Relaxed structures from a DFT study of W on Ga's site in GaAl7N8 (Cm)

They can include metastable forms and reference structures, such as a clean host or a free molecule. Learned potentials proposed many of the starting structures, and made any amorphous part.

A periodic cell (Al28Ga3N32W, charge +3), relaxed in r2SCAN:
64
Lattice="-5.0094 -6.2314 -5.3961 5.0094 -6.2314 5.3961 -5.0098 -6.2314 5.3975" pbc="T T T"
Al -5.03 -7.796 -2.608
N -4.381 -9.35 -1.843
Al -2.492 -9.344 -1.805
N -4.413 -6.23 -1.806
Al -2.504 -6.229 -1.799
Al -2.492 -3.113 -1.805
N -6.94 -12.461 0.003
N -6.968 -9.345 -0.003
Ga -5.009 -9.344 -0.01
N -1.898 -9.344 0
N -1.95 -6.23 -0.006
Ga -0.004 -6.229 -0.001
N -1.898 -3.116 -0.001
Al -7.411 -10.887 0.917
N -4.394 -10.941 0.913
N 0.599 -10.906 0.897
Al -2.53 -10.824 0.947
N -4.392 -7.754 0.914
Al -2.501 -7.775 0.899
N 0.619 -7.819 0.929
Al -2.5 -4.684 0.899
N 0.619 -4.64 0.929
N 0.603 -1.557 0.899
Al -5.03 -7.861 2.647
N -6.909 -14.017 2.703
Al -5.003 -14.001 2.703
N -1.895 -14.024 2.699
N -6.909 -10.904 2.701
Al -5.002 -10.922 2.704
N -1.895 -10.898 2.7
N -1.903 -7.791 2.698
Al 0.003 -7.794 2.698
N -1.904 -4.668 2.698
Al 0.002 -4.665 2.697
Al -0.021 -10.895 2.788
Al 2.468 -6.23 3.502
N -4.415 -15.573 3.593
Al -2.511 -15.582 3.595
N -4.384 -12.462 3.563
Al -2.498 -12.461 3.604
N -4.415 -9.349 3.592
Al -2.51 -9.339 3.595
N 0.629 -9.341 3.553
N -4.398 -6.229 3.596
Al -2.388 -6.23 3.574
N 0.594 -6.229 3.602
Al -5.027 -15.494 5.36
N -1.9 -12.461 5.395
Al 0 -12.46 5.402
Al -5.026 -9.428 5.359
N -1.958 -9.346 5.393
Ga 0.001 -9.347 5.386
W -4.969 -6.237 5.391
Al 0.008 -6.231 5.394
N 3.164 -6.228 5.394
Al -2.501 -14.01 6.288
Al -2.5 -10.912 6.288
N 0.618 -10.936 6.311
Al 2.481 -7.867 6.341
Al -2.4 -7.804 6.313
N 0.618 -7.75 6.31
Al -0.022 -10.83 8.043
N -1.894 -14.014 8.095
N -1.895 -10.907 8.096

A periodic cell (Al28Ga3N32W, charge +1, atomic moments summing to 1.8 μB), relaxed in r2SCAN:
64
Lattice="-5.0094 -6.2314 -5.3961 5.0094 -6.2314 5.3961 -5.0098 -6.2314 5.3975" pbc="T T T"
Al -5.027 -7.811 -2.65
N -4.379 -9.357 -1.833
Al -2.488 -9.349 -1.799
N -4.421 -6.23 -1.814
Al -2.511 -6.23 -1.805
Al -2.489 -3.11 -1.799
N -7 -12.461 0.002
Al -5.02 -12.461 0.002
Ga -5.007 -9.352 -0.007
N -6.96 -9.338 -0.006
N -1.905 -9.346 0.001
Al -0.014 -9.295 -0.008
Al -5.003 -6.23 -0.003
N -1.961 -6.23 -0.004
Ga -0.01 -6.23 -0.003
Al -0.014 -3.165 -0.008
N -1.905 -3.113 0.001
Al -7.475 -10.864 0.932
N -4.4 -10.942 0.921
Al -2.499 -10.896 0.908
N -4.393 -7.762 0.902
Al -2.503 -7.791 0.898
N 0.619 -7.806 0.919
Al -2.503 -4.669 0.898
N 0.619 -4.654 0.919
N 0.628 -10.796 0.963
N 0.628 -1.664 0.964
N -6.898 -14.018 2.712
Al -4.998 -14.012 2.707
N -1.905 -14.025 2.703
N -6.898 -10.904 2.712
Al -4.998 -10.911 2.706
N -1.905 -10.897 2.703
Al -0.018 -10.881 2.747
Al -5.027 -7.817 2.655
N -1.889 -7.798 2.692
Al 0.011 -7.789 2.696
N -1.889 -4.661 2.692
Al 0.011 -4.67 2.696
N -4.367 -6.23 3.464
Al -2.449 -6.23 3.544
N -4.42 -15.584 3.597
Al -2.514 -15.582 3.591
N -4.383 -12.461 3.563
Al -2.491 -12.461 3.598
N -4.42 -9.338 3.597
Al -2.514 -9.34 3.591
N 0.63 -9.334 3.563
N 0.585 -6.23 3.603
Al 2.498 -6.23 3.586
N -1.896 -12.461 5.394
N -1.95 -9.352 5.39
Ga 0.003 -9.339 5.389
W -4.832 -6.23 5.391
N 3.112 -6.229 5.394
Al -2.501 -14.007 6.293
Al -2.501 -10.915 6.293
N 0.616 -10.929 6.298
Al -2.465 -7.827 6.328
Al 2.511 -7.794 6.303
N 0.609 -7.749 6.317
N -1.904 -14.014 8.092
N -1.904 -10.908 8.092
Al -0.017 -10.874 8.051

A periodic cell (Al28Ga3N32W, charge -1), relaxed in r2SCAN:
64
Lattice="-5.0094 -6.2314 -5.3961 5.0094 -6.2314 5.3961 -5.0098 -6.2314 5.3975" pbc="T T T"
Al -5.044 -7.82 -2.665
Al -7.532 -9.369 -1.803
N -4.387 -9.364 -1.828
Al -2.499 -9.336 -1.82
N -4.436 -6.23 -1.817
Al -2.526 -6.23 -1.843
Al -2.498 -3.123 -1.82
Ga -5.012 -9.379 -0.008
N -6.96 -9.35 -0.009
N -1.921 -9.328 -0.02
Al -0.032 -9.303 -0.01
N -1.985 -6.23 -0.024
Ga -0.031 -6.23 -0.022
Al -0.033 -3.158 -0.01
N -1.922 -3.132 -0.019
Al -7.546 -10.907 0.903
N -4.353 -10.946 0.916
Al -2.433 -10.925 0.883
N -4.409 -7.775 0.883
Al -2.52 -7.79 0.893
N 0.606 -7.79 0.898
Al -2.52 -4.67 0.894
N 0.606 -4.67 0.898
N 0.605 -10.689 1.015
N 0.603 -1.771 1.016
N -6.891 -14.012 2.691
Al -4.995 -14.012 2.681
N -1.921 -14.031 2.718
N -6.891 -10.909 2.692
Al -4.995 -10.909 2.682
N -1.921 -10.891 2.718
Al -0.034 -10.871 2.73
Al -5.039 -7.805 2.651
N -1.878 -7.796 2.676
Al 0.019 -7.782 2.688
N -1.878 -4.663 2.677
Al 0.019 -4.678 2.688
N -4.362 -6.23 3.337
N -4.429 -15.583 3.585
N -4.388 -12.461 3.551
Al -2.497 -12.461 3.593
N -4.429 -9.339 3.586
Al -2.523 -9.321 3.593
N 0.623 -9.327 3.568
Al -2.494 -6.23 3.558
N 0.63 -6.23 3.587
Al 2.558 -6.23 3.615
N -1.906 -12.46 5.393
Al -0.003 -12.462 5.389
N -1.951 -9.34 5.387
Ga -0.003 -9.313 5.387
W -4.489 -6.229 5.385
N -1.876 -6.229 5.369
Al 0.019 -6.23 5.385
N 3.189 -6.23 5.39
Al -2.514 -14.021 6.284
Al -2.515 -10.9 6.285
N 0.6 -10.917 6.279
Al -2.539 -7.783 6.298
Al 2.576 -7.767 6.279
N 0.656 -7.746 6.312
Al -0.029 -10.887 8.047
N -1.916 -14.029 8.075
N -1.916 -10.894 8.076

A periodic cell (Al28Ga3N32W, charge -1, atomic moments summing to 1.6 μB), relaxed in r2SCAN:
64
Lattice="-5.0094 -6.2314 -5.3961 5.0094 -6.2314 5.3961 -5.0098 -6.2314 5.3975" pbc="T T T"
Al -4.971 -7.782 -2.706
Al -7.515 -9.365 -1.804
N -4.38 -9.355 -1.836
Al -2.488 -9.346 -1.804
N -4.414 -6.242 -1.763
Al -2.509 -6.241 -1.793
Al -2.487 -3.136 -1.805
N -6.957 -9.366 -0.013
Ga -5.018 -9.34 -0.003
N -1.92 -9.325 0.003
Al -5.012 -6.242 0.026
N -1.954 -6.242 0.006
Ga 0 -6.241 -0.001
N -1.921 -3.158 0.003
Al -7.467 -10.948 0.912
N -4.421 -10.908 0.945
Al -2.544 -10.84 0.924
N 0.603 -7.859 0.889
N -4.403 -7.766 0.934
Al -2.508 -7.786 0.913
Al -2.509 -4.697 0.913
N 0.602 -4.622 0.888
N 0.711 -10.91 0.969
N 0.713 -1.572 0.969
N -6.883 -14.018 2.725
Al -5.002 -14.035 2.724
N -1.882 -14.038 2.697
N -6.883 -10.928 2.725
Al -5.002 -10.911 2.724
N -1.882 -10.907 2.698
Al 0.038 -10.932 2.691
Al -5.005 -7.789 2.734
N -1.883 -7.812 2.695
Al 0.002 -7.823 2.668
N -1.884 -4.669 2.695
Al 0.002 -4.658 2.667
N -4.288 -6.242 3.499
N 0.559 -6.24 3.528
Al 2.443 -6.241 3.496
N -4.403 -15.588 3.594
N -4.366 -12.473 3.557
Al -2.476 -12.473 3.587
N -4.402 -9.358 3.595
N 0.63 -9.359 3.559
Al -2.505 -9.348 3.593
Al -2.429 -6.241 3.612
W 4.596 -6.242 5.262
Al -5.006 -15.699 5.395
N -1.912 -12.472 5.396
Ga -0.008 -9.375 5.391
N -1.947 -9.347 5.384
Al -5.007 -9.244 5.395
N -1.809 -6.24 5.396
Al 0.102 -6.241 5.39
N 2.682 -6.238 5.385
Al -2.52 -14.049 6.273
Al -2.52 -10.896 6.273
N 0.606 -10.949 6.329
Al 2.468 -7.871 6.317
Al -2.456 -7.765 6.308
N 0.589 -7.807 6.341
N -1.915 -14.044 8.065
N -1.915 -10.901 8.065
Al 0.005 -10.927 8.129

A periodic cell (Al28Ga3N32W, charge -3), relaxed in r2SCAN:
64
Lattice="-5.0094 -6.2314 -5.3961 5.0094 -6.2314 5.3961 -5.0098 -6.2314 5.3975" pbc="T T T"
Al -5.009 -7.769 -2.671
Al -7.512 -9.357 -1.818
N -4.403 -9.315 -1.789
Al -2.531 -9.316 -1.79
Al -2.538 -6.23 -1.766
N -4.436 -6.23 -1.722
N -6.798 -12.461 0.048
N -6.978 -9.379 -0.02
Ga -5.033 -9.338 0.035
N -1.956 -9.331 0.014
N -2.001 -6.23 0.035
Ga -0.04 -6.23 -0.003
N -1.956 -3.129 0.015
N -2.103 -12.461 0.087
N 0.562 -7.859 0.839
N 0.562 -4.601 0.839
Al -7.515 -10.93 0.93
N -4.4 -10.916 0.942
Al -2.499 -10.9 0.919
N 0.659 -10.857 1.034
N -4.449 -7.765 0.991
Al -2.534 -7.792 0.957
Al -2.534 -4.668 0.957
N 0.658 -1.602 1.034
N -6.902 -13.989 2.738
Al -5.008 -14.001 2.707
N -1.893 -14.02 2.723
N -6.902 -10.933 2.739
Al -5.008 -10.921 2.707
N -1.893 -10.902 2.722
Al 0 -10.922 2.725
N -1.785 -7.837 2.687
Al 0.104 -7.825 2.663
N -1.786 -4.623 2.687
Al 0.104 -4.635 2.662
Al -5.145 -7.807 2.825
N -3.946 -6.23 3.294
N -4.382 -15.511 3.554
N -4.389 -12.461 3.559
Al -2.498 -12.461 3.591
N -4.382 -9.411 3.555
N 0.607 -9.376 3.607
Al 2.479 -9.374 3.608
Al -2.503 -9.334 3.578
Al -2.163 -6.23 3.592
N 0.613 -6.229 3.559
Al 2.757 -6.23 3.606
W -4.918 -6.229 4.839
Al -5.048 -15.757 5.33
Al -5.048 -9.167 5.33
N -1.938 -12.461 5.399
Ga -0.023 -9.353 5.431
N -1.968 -9.312 5.377
Al 0.131 -6.23 5.392
Al -0.024 -12.461 5.475
Al -2.578 -14.055 6.241
Al -2.578 -10.867 6.241
Al -2.506 -7.761 6.326
N 0.609 -7.776 6.339
Al 2.51 -7.791 6.316
N 0.56 -10.926 6.387
N -2.056 -14.124 7.999
N -2.057 -10.799 8
Al -0.136 -10.884 8.221

A periodic cell (Al28Ga3N32W, charge -2, atomic moments summing to 0.8 μB), relaxed in r2SCAN:
64
Lattice="-5.0094 -6.2314 -5.3961 5.0094 -6.2314 5.3961 -5.0098 -6.2314 5.3975" pbc="T T T"
Al -5.007 -7.771 -2.672
Al -7.515 -9.355 -1.807
N -4.394 -9.328 -1.802
Al -2.516 -9.322 -1.791
Al -2.532 -6.23 -1.773
Al -2.516 -3.137 -1.79
N -4.431 -6.23 -1.736
N -6.823 -12.461 0.029
N -6.978 -9.376 -0.01
Ga -5.03 -9.35 0.019
N -1.934 -9.34 0.013
N -1.986 -6.23 0.027
Ga -0.028 -6.23 0
N -1.934 -3.12 0.013
N -2.087 -12.462 0.092
Al -7.52 -10.931 0.93
N -4.399 -10.919 0.944
Al -2.502 -10.897 0.932
Al -2.519 -7.794 0.937
N 0.58 -7.847 0.866
Al -2.519 -4.665 0.938
N 0.58 -4.614 0.867
N 0.643 -10.868 1.016
N -4.428 -7.772 0.954
N 0.642 -1.593 1.017
N -6.903 -13.992 2.732
Al -5.01 -14.003 2.71
N -1.895 -14.025 2.73
N -6.903 -10.929 2.732
Al -5.01 -10.919 2.711
N -1.895 -10.897 2.729
Al 0.002 -10.92 2.724
Al -5.098 -7.822 2.748
N -1.816 -7.824 2.691
Al 0.078 -7.814 2.676
N -1.816 -4.635 2.692
Al 0.078 -4.646 2.676
N -4.059 -6.231 3.287
N -4.397 -15.532 3.572
N -4.386 -12.461 3.564
Al -2.493 -12.461 3.597
N -4.397 -9.389 3.573
N 0.615 -9.363 3.594
Al -2.505 -9.335 3.589
Al -2.244 -6.23 3.585
N 0.626 -6.23 3.566
Al 2.684 -6.228 3.608
W -4.992 -6.229 4.885
Al -5.028 -15.701 5.368
N -1.926 -12.461 5.404
N -1.969 -9.314 5.385
Ga -0.021 -9.342 5.416
Al -5.028 -9.224 5.37
Al 0.106 -6.23 5.395
Al -0.014 -12.461 5.451
Al -2.554 -14.046 6.258
Al -2.555 -10.876 6.257
Al -2.511 -7.76 6.326
N 0.61 -7.772 6.34
Al 2.507 -7.795 6.329
N 0.581 -10.919 6.352
N -1.999 -14.1 8.023
N -2.001 -10.82 8.021
Al -0.09 -10.869 8.148

A periodic cell (Al28Ga3N32W, charge -2, atomic moments summing to 2.2 μB), relaxed in r2SCAN:
64
Lattice="-5.0094 -6.2314 -5.3961 5.0094 -6.2314 5.3961 -5.0098 -6.2314 5.3975" pbc="T T T"
Al -5.006 -7.789 -2.682
Al -7.514 -9.365 -1.809
N -4.383 -9.336 -1.812
Al -2.503 -9.337 -1.8
N -4.429 -6.23 -1.768
Al -2.53 -6.229 -1.786
Al -2.503 -3.122 -1.799
N -6.855 -12.461 0.013
N -6.973 -9.368 -0.015
Ga -5.027 -9.34 0.012
N -1.931 -9.335 0.01
N -1.98 -6.23 0.014
Ga -0.022 -6.23 -0.007
N -1.931 -3.124 0.01
N -2.162 -12.461 0.13
Al -7.509 -10.917 0.919
N -4.42 -10.91 0.945
Al -2.527 -10.878 0.941
N -4.424 -7.769 0.937
Al -2.523 -7.789 0.93
N 0.596 -7.828 0.871
Al -2.523 -4.671 0.931
N 0.596 -4.631 0.871
N 0.646 -10.826 0.995
N 0.646 -1.634 0.995
N -6.906 -13.999 2.725
Al -5.013 -14.021 2.712
N -1.895 -14.034 2.727
N -6.906 -10.923 2.725
Al -5.013 -10.902 2.712
N -1.895 -10.888 2.727
Al 0.003 -10.902 2.715
N -1.811 -7.822 2.682
Al 0.078 -7.801 2.679
Al 0.078 -4.658 2.679
N -1.812 -4.637 2.682
Al -5.054 -7.755 2.772
N -4.089 -6.23 3.296
N -4.399 -15.559 3.581
N -4.388 -12.461 3.553
Al -2.491 -12.461 3.588
N -4.399 -9.364 3.581
N 0.626 -9.354 3.584
Al -2.504 -9.325 3.587
Al -2.298 -6.23 3.563
N 0.63 -6.23 3.573
Al 2.689 -6.23 3.636
Al -5.026 -15.646 5.377
N -1.916 -12.461 5.391
Al -0.005 -12.461 5.434
Ga -0.018 -9.351 5.408
Al -5.026 -9.276 5.377
N -1.964 -9.323 5.381
Al 0.095 -6.23 5.394
Al -2.532 -14.036 6.264
Al -2.532 -10.887 6.264
N 0.586 -10.922 6.333
Al -2.5 -7.774 6.315
N 0.589 -7.781 6.342
Al 2.482 -7.813 6.337
N -1.967 -14.08 8.028
N -1.967 -10.842 8.028
Al -0.045 -10.936 8.169
W -0.065 -12.461 10.464

A periodic cell (Al28Ga3N32W, charge -2, atomic moments summing to 3.6 μB), relaxed in r2SCAN:
64
Lattice="-5.0094 -6.2314 -5.3961 5.0094 -6.2314 5.3961 -5.0098 -6.2314 5.3975" pbc="T T T"
Al -5.005 -7.748 -2.742
Al -7.514 -9.357 -1.8
N -4.384 -9.329 -1.84
Al -2.496 -9.338 -1.805
N -4.405 -6.23 -1.766
Al -2.508 -6.23 -1.793
Al -2.496 -3.121 -1.805
N -6.807 -12.461 0.004
N -6.937 -9.342 -0.017
Ga -5.002 -9.32 -0.006
N -1.928 -9.319 0.006
Al -5.005 -6.23 0.027
N -1.96 -6.229 0.01
Ga -0.006 -6.23 -0.005
N -1.928 -3.14 0.006
Al -7.432 -10.914 0.907
N -4.422 -10.887 0.946
Al -2.516 -10.88 0.912
N -4.406 -7.752 0.943
Al -2.516 -7.781 0.923
N 0.606 -7.831 0.88
Al -2.516 -4.678 0.923
N 0.606 -4.629 0.88
N 0.761 -10.785 0.979
N 0.761 -1.674 0.979
N -6.876 -14.007 2.729
Al -4.993 -14.028 2.717
N -1.91 -14.037 2.716
N -6.876 -10.915 2.729
Al -4.993 -10.894 2.717
N -1.909 -10.886 2.716
Al 0.005 -10.944 2.654
N -1.863 -7.809 2.693
Al 0.019 -7.816 2.666
N -1.864 -4.651 2.693
Al 0.019 -4.644 2.666
Al -5.014 -7.758 2.767
N -4.229 -6.23 3.45
N 0.563 -6.23 3.519
N -4.399 -15.573 3.594
N -4.373 -12.461 3.555
Al -2.481 -12.461 3.586
N 0.625 -9.362 3.556
N -4.399 -9.349 3.594
Al -2.505 -9.334 3.596
Al -2.402 -6.23 3.6
Al 2.479 -6.229 3.552
Al -5.014 -15.654 5.386
N -1.908 -12.461 5.394
Ga 0.008 -9.371 5.39
Al -5.014 -9.269 5.386
N -1.927 -9.348 5.379
Al 0.138 -6.23 5.388
N 2.65 -6.23 5.382
W 4.758 -6.23 5.386
Al -2.514 -14.034 6.275
Al -2.514 -10.889 6.274
N 0.603 -10.939 6.339
Al -2.423 -7.777 6.303
N 0.587 -7.804 6.343
Al 2.493 -7.811 6.308
N -1.924 -14.03 8.062
N -1.924 -10.892 8.062
Al -0.004 -10.933 8.163

A periodic cell (Al28Ga3N32W, atomic moments summing to 0.9 μB), relaxed in r2SCAN:
64
Lattice="-5.0094 -6.2314 -5.3961 5.0094 -6.2314 5.3961 -5.0098 -6.2314 5.3975" pbc="T T T"
Al -5.035 -7.816 -2.683
N -4.379 -9.359 -1.842
Al -2.49 -9.348 -1.813
N -4.425 -6.234 -1.822
Al -2.516 -6.231 -1.823
Al -2.494 -3.114 -1.809
W -9.64 -12.392 -0.013
Ga -5 -9.362 -0.021
N -6.951 -9.335 -0.016
N -1.912 -9.34 -0.009
Al -0.023 -9.3 -0.015
Al -5.005 -6.232 -0.01
N -1.971 -6.23 -0.016
Ga -0.018 -6.23 -0.017
Al -0.024 -3.154 -0.011
N -1.915 -3.121 -0.013
Al -7.479 -10.859 0.923
N -4.388 -10.949 0.911
Al -2.471 -10.923 0.88
N -4.397 -7.772 0.886
Al -2.509 -7.792 0.893
N 0.614 -7.8 0.901
Al -2.511 -4.666 0.89
N 0.614 -4.662 0.9
N 0.645 -10.729 1.007
N 0.615 -1.716 0.971
Al -5.036 -7.819 2.645
N -6.895 -14.015 2.699
Al -4.996 -14.019 2.689
N -1.913 -14.029 2.703
N -6.887 -10.906 2.705
Al -4.99 -10.913 2.694
N -1.913 -10.895 2.699
Al -0.027 -10.879 2.747
N -1.878 -7.799 2.68
Al 0.019 -7.788 2.686
N -1.881 -4.66 2.679
Al 0.019 -4.673 2.683
N -4.356 -6.254 3.384
Al -2.472 -6.224 3.53
N -4.423 -15.593 3.588
Al -2.517 -15.59 3.584
N -4.384 -12.467 3.551
Al -2.492 -12.464 3.587
N -4.422 -9.343 3.585
Al -2.517 -9.335 3.583
N 0.627 -9.332 3.565
N 0.601 -6.232 3.591
Al 2.531 -6.226 3.606
N -1.899 -12.46 5.384
N -1.949 -9.345 5.38
Ga 0.001 -9.329 5.388
N -1.975 -6.23 5.385
Al -0.006 -6.235 5.385
N 3.156 -6.229 5.385
Al -2.506 -14.008 6.284
Al -2.506 -10.909 6.281
N 0.609 -10.926 6.288
Al -2.516 -7.818 6.318
Al 2.55 -7.77 6.283
N 0.629 -7.748 6.31
N -1.914 -14.022 8.079
N -1.911 -10.904 8.076
Al -0.025 -10.898 8.052

A periodic cell (Al28Ga3N32W, atomic moments summing to 2.4 μB), relaxed in r2SCAN:
64
Lattice="-5.0094 -6.2314 -5.3961 5.0094 -6.2314 5.3961 -5.0098 -6.2314 5.3975" pbc="T T T"
W -4.993 -6.23 -5.23
Al -5.018 -7.748 -2.721
N -4.382 -9.334 -1.859
Al -7.517 -9.351 -1.814
Al -2.491 -9.342 -1.817
N -4.385 -6.23 -1.774
Al -2.497 -6.23 -1.81
Al -2.491 -3.116 -1.817
N -6.941 -9.331 -0.022
Ga -4.996 -9.334 -0.031
N -1.896 -9.347 -0.01
Al -4.99 -6.23 0.003
N -1.948 -6.23 -0.007
N -1.896 -3.112 -0.01
Al -7.45 -10.869 0.905
N -4.404 -10.935 0.902
Al -2.51 -10.896 0.903
N 0.689 -10.742 0.932
N -4.386 -7.763 0.91
Al -2.498 -7.79 0.897
N 0.625 -7.802 0.904
Al -2.498 -4.67 0.897
N 0.625 -4.658 0.904
N 0.689 -1.718 0.932
N -6.886 -14.015 2.699
Al -4.992 -14.016 2.687
N -1.915 -14.031 2.695
N -6.886 -10.907 2.699
Al -4.992 -10.906 2.686
N -1.915 -10.892 2.695
Al -0.009 -10.943 2.675
Al -5.008 -7.789 2.681
N -1.891 -7.792 2.69
Al 0.008 -7.799 2.684
N -1.891 -4.667 2.69
Al 0.008 -4.66 2.684
N -4.379 -12.461 3.545
N 0.627 -9.357 3.538
N -4.383 -6.23 3.492
Al 2.489 -6.23 3.544
N -4.412 -15.574 3.579
Al -2.484 -12.461 3.583
N -4.412 -9.349 3.578
Al -2.507 -9.339 3.582
Al -2.499 -6.23 3.565
N 0.586 -6.23 3.573
Al -5.003 -15.526 5.367
Ga -5.01 -12.461 5.382
N -1.889 -12.461 5.383
Al -5.003 -9.396 5.367
N -1.932 -9.36 5.374
Ga 0.013 -9.357 5.365
N -1.942 -6.23 5.393
Al 0.005 -6.23 5.375
N 3.006 -6.23 5.355
Al -2.492 -14.012 6.279
Al -2.492 -10.911 6.28
N 0.623 -10.929 6.307
Al -2.441 -7.822 6.301
N 0.605 -7.757 6.298
Al 2.499 -7.795 6.299
N -1.901 -14.021 8.075
N -1.901 -10.901 8.076
Al 0.001 -10.901 8.077

A periodic cell (Al28Ga3N32W, charge +2, atomic moments summing to 0.9 μB), relaxed in r2SCAN:
64
Lattice="-5.0094 -6.2314 -5.3961 5.0094 -6.2314 5.3961 -5.0098 -6.2314 5.3975" pbc="T T T"
Al -5.024 -7.808 -2.631
N -4.378 -9.355 -1.839
Al -2.489 -9.349 -1.803
N -4.415 -6.229 -1.821
Al -2.506 -6.229 -1.804
Al -2.489 -3.11 -1.803
W -9.924 -12.461 0.03
N -6.967 -12.461 0.008
N -1.884 -12.461 0.019
N -6.965 -9.34 -0.003
Ga -5.008 -9.345 -0.007
N -1.908 -9.344 0
Al -5.005 -6.23 -0.003
N -1.955 -6.23 -0.008
Ga -0.006 -6.23 -0.006
N -1.908 -3.115 0
Al -7.443 -10.875 0.92
N -4.398 -10.941 0.914
Al -2.519 -10.86 0.936
N 0.599 -10.826 0.904
N -4.393 -7.754 0.909
Al -2.502 -7.782 0.9
N 0.62 -7.807 0.924
Al -2.502 -4.678 0.899
N 0.62 -4.653 0.925
N 0.6 -1.634 0.904
N -6.908 -14.018 2.703
Al -5.002 -14.007 2.7
N -1.895 -14.026 2.704
N -6.908 -10.904 2.702
Al -5.002 -10.916 2.701
N -1.895 -10.896 2.704
Al -5.022 -7.827 2.659
N -1.893 -7.795 2.695
Al 0.008 -7.787 2.698
N -1.893 -4.664 2.694
Al 0.008 -4.672 2.698
Al -0.015 -10.882 2.765
N -4.356 -6.23 3.547
N -4.417 -15.576 3.587
Al -2.511 -15.583 3.592
N -4.384 -12.461 3.558
Al -2.493 -12.461 3.601
N -4.418 -9.347 3.587
Al -2.512 -9.339 3.593
N 0.631 -9.335 3.557
Al -2.418 -6.23 3.562
N 0.594 -6.229 3.607
Al 2.491 -6.229 3.558
Al -5.032 -15.492 5.361
N -1.896 -12.461 5.393
Al -5.032 -9.431 5.361
N -1.956 -9.351 5.393
Ga 0.002 -9.346 5.389
Al -0.005 -6.23 5.396
Al -2.499 -14.006 6.294
Al -2.499 -10.916 6.294
N 0.617 -10.937 6.306
Al -2.434 -7.816 6.317
Al 2.49 -7.831 6.332
N 0.611 -7.75 6.31
N -1.895 -14.012 8.098
N -1.895 -10.911 8.098
Al -0.013 -10.865 8.055

A periodic cell (Al28Ga3N32W, charge -3), relaxed in r2SCAN:
64
Lattice="-5.0094 -6.2314 -5.3961 5.0094 -6.2314 5.3961 -5.0098 -6.2314 5.3975" pbc="T T T"
Al -4.993 -7.754 -2.762
Al -7.521 -9.392 -1.796
N -4.385 -9.335 -1.842
Al -2.499 -9.336 -1.817
N -4.42 -6.241 -1.762
Al -2.517 -6.242 -1.797
Al -2.5 -3.147 -1.818
Al -0.015 -9.502 -0.013
N -6.937 -9.378 -0.026
Ga -5.005 -9.317 0.002
N -1.939 -9.287 -0.003
Al -5.019 -6.242 0.039
N -1.967 -6.242 0.006
Ga -0.011 -6.24 -0.009
N -1.941 -3.198 -0.004
Al -0.017 -2.975 -0.015
Al -7.446 -10.96 0.892
Al -2.504 -10.828 0.938
N 0.594 -7.862 0.857
Al -2.531 -7.773 0.933
Al -2.531 -4.71 0.933
N 0.594 -4.617 0.857
N -4.404 -10.867 0.962
N 0.752 -10.867 0.959
N -4.421 -7.75 0.97
N 0.753 -1.614 0.959
Al 0.016 -10.959 2.636
Al -4.998 -14.052 2.72
N -1.904 -14.064 2.744
N -6.877 -14.008 2.722
N -6.878 -10.938 2.722
Al -4.998 -10.894 2.72
N -1.904 -10.882 2.743
N -1.849 -7.815 2.688
Al 0.032 -7.83 2.652
N -1.849 -4.668 2.689
Al 0.031 -4.651 2.652
Al -5.037 -7.723 2.846
N -4.375 -12.473 3.546
N -4.19 -6.241 3.52
N 0.593 -6.241 3.479
Al 2.527 -6.241 3.472
N -4.406 -15.596 3.598
Al -2.482 -12.473 3.581
N -4.405 -9.351 3.598
N 0.624 -9.378 3.554
Al -2.511 -9.322 3.6
Al -2.385 -6.242 3.629
N -1.923 -12.472 5.388
Ga 0.005 -9.397 5.399
N -1.927 -9.336 5.371
N -1.716 -6.241 5.401
Al 0.251 -6.241 5.384
N 2.48 -6.24 5.387
W 4.377 -6.241 5.355
Al -2.53 -14.068 6.242
Al -2.53 -10.876 6.243
Al 2.508 -7.886 6.333
Al -2.436 -7.754 6.288
N 0.588 -10.965 6.365
N 0.607 -7.847 6.358
N -1.948 -14.086 8.007
N -1.946 -10.859 8.008
Al -0.025 -10.991 8.238
